Relaxed crystal structures

Cs3KLi2Ga2F12 (P-4m2), relaxed in r2SCAN:
{"group": "P-4m2", "cell": {"a": 5.783, "c": 9.078}, "sites": [["K", "1a", 0, 0, 0], ["Cs", "1b", 0.5, 0.5, 0], ["Cs", "1c", 0.5, 0.5, 0.5], ["Cs", "1d", 0, 0, 0.5], ["Ga", "2g", 0, 0.5, 0.2308], ["Li", "2g", 0, 0.5, 0.8027], ["F", "2g", 0, 0.5, 0.0177], ["F", "2g", 0, 0.5, 0.437], ["F", "8l", 0.2308, 0.2599, 0.2287]]}

Cs2LiGaF6 (P4/nmm), relaxed in r2SCAN:
{"group": "P4/nmm", "origin": 2, "cell": {"a": 5.899, "c": 9.1}, "sites": [["Cs", "2a", 0.75, 0.25, 0], ["Cs", "2b", 0.75, 0.25, 0.5], ["Li", "2c", 0.25, 0.25, 0.2021], ["Ga", "2c", 0.25, 0.25, 0.7612], ["F", "2c", 0.25, 0.25, 0.5555], ["F", "2c", 0.25, 0.25, 0.9762], ["F", "8j", 0.0186, 0.0186, 0.7628]]}

CsKLiGaF6 (F-43m), relaxed in r2SCAN:
{"group": "F-43m", "cell": {"a": 8.274}, "sites": [["Cs", "4c", 0.25, 0.25, 0.25], ["K", "4d", 0.75, 0.75, 0.75], ["Li", "4b", 0.5, 0.5, 0.5], ["Ga", "4a", 0, 0, 0], ["F", "24f", 0.2319, 0, 0]]}

CsKLiGaF6 (P42/mmc), relaxed in r2SCAN:
{"group": "P4_2/mmc", "cell": {"a": 5.944, "c": 7.955}, "sites": [["Ga", "2c", 0, 0.5, 0], ["Li", "2d", 0, 0.5, 0.5], ["K", "2e", 0, 0, 0.25], ["Cs", "2f", 0.5, 0.5, 0.25], ["F", "4i", 0, 0.5, 0.2418], ["F", "8q", 0.2185, 0.2632, 0]]}

Li3GaF6 (C2/m), relaxed in PBEsol:
{"group": "C2/m", "cell": {"a": 5.164, "b": 8.644, "c": 4.934, "beta": 112.02}, "sites": [["Ga", "2a", 0, 0, 0], ["Li", "4h", 0, 0.1778, 0.5], ["Li", "2d", 0, 0.5, 0.5], ["F", "4i", 0.7893, 0, 0.2375], ["F", "8j", 0.2355, 0.1506, 0.2693]]}

Li3GaF6 (R3), relaxed in PBEsol:
{"group": "R3", "cell": {"a": 4.988, "c": 13.603}, "sites": [["Ga", "3a", 0, 0, 0], ["Li", "3a", 0, 0, 0.5112], ["Li", "3a", 0, 0, 0.3021], ["Li", "3a", 0, 0, 0.7952], ["F", "9b", 0.0266, 0.3357, 0.0719], ["F", "9b", 0.3025, 0.2976, 0.9113]]}

CsKLiGaF6 (R-3m), relaxed in r2SCAN:
{"group": "R-3m", "cell": {"a": 5.84, "c": 28.467}, "sites": [["Li", "3a", 0, 0, 0], ["Li", "3b", 0, 0, 0.5], ["Ga", "6c", 0, 0, 0.2456], ["Cs", "6c", 0, 0, 0.3751], ["K", "6c", 0, 0, 0.1259], ["F", "18h", 0.8234, 0.1766, 0.0492], ["F", "18h", 0.8203, 0.1797, 0.5403]]}

CsKLiGaF6 (P4/nmm), relaxed in r2SCAN:
{"group": "P4/nmm", "origin": 2, "cell": {"a": 5.643, "c": 9.073}, "sites": [["K", "2a", 0.75, 0.25, 0], ["Cs", "2b", 0.75, 0.25, 0.5], ["Li", "2c", 0.25, 0.25, 0.1944], ["Ga", "2c", 0.25, 0.25, 0.7777], ["F", "2c", 0.25, 0.25, 0.5711], ["F", "2c", 0.25, 0.25, 0.9875], ["F", "8j", 0.0099, 0.0099, 0.7806]]}

CsKLiGaF6 (F-43m), relaxed in PBEsol:
{"group": "F-43m", "cell": {"a": 8.261}, "sites": [["Cs", "4c", 0.25, 0.25, 0.25], ["K", "4d", 0.75, 0.75, 0.75], ["Li", "4b", 0.5, 0.5, 0.5], ["Ga", "4a", 0, 0, 0], ["F", "24f", 0.233, 0, 0]]}
